Crystal record: V2W2Cr (P2/m)

V2W2Cr was built from V4Cr (R-3m; itself a constructed crystal) by making a 1 + 1 superlattice of V and W (11-20) planes ({110} on the underlying cubic axes).

Method
We optimised the atoms and lattice with plane-wave r2SCAN in VASP, keeping the symmetry. For comparison we relaxed it with PBEsol (Quantum ESPRESSO) and the machine-learned potential MACE-MPA-0.

Computing times, on virtual CPUs of a shared Intel Xeon server
Method | k-points | One run
r2SCAN (VASP) | 7×6×5 | not given
r2SCAN (GPAW) | 7×6×5 | 5.3 min on 8 CPUs
PBEsol (Quantum ESPRESSO) | 7×6×5 | not given
OFR2 (VASP) | 7×6×5 | not given
SCAN (VASP) | 7×6×5 | not given
MACE-MPA-0 | n/a | under 1 s on 1 CPU
One run is the wall time to compute the 10-atom cell from scratch, at fixed geometry with those k-points, plus any analysis of its bands, orbitals and charges, which differs between methods.

The properties listed below are for a state with no moment on Cr. The density of states is a broadened average over interpolated bands, and can be 20% or more from the value at the Fermi level itself.

Structure
Monoclinic, P2/m (No. 10), with a = 5.059 Å, b = 4.237 Å, c = 6.679 Å, β = 102.4°
W 2m (0.605, 0, 0.196), 2m (0.201, 0, 0.396)
V 2n (0.105, 1/2, 0.699), 2n (0.291, 1/2, 0.101)
Cr 1a (0, 0, 0), 1h (1/2, 1/2, 1/2)

Stability
At 0 K, MACE-MPA-0 finds no imaginary vibration in a supercell of 80 atoms.

Properties
Method | Formation energy (eV/atom) | Volume per atom (Å³) | Bulk modulus (GPa) | Density of states within 0.4 eV of E_F (states/eV per atom)
r2SCAN | 0.013 | 13.98 | n/a | 0.73
PBEsol | −0.044 | 13.71 | n/a | 0.73
MACE-MPA-0 | −0.043 | 14.24 | 280 | n/a

It has no band gap in r2SCAN.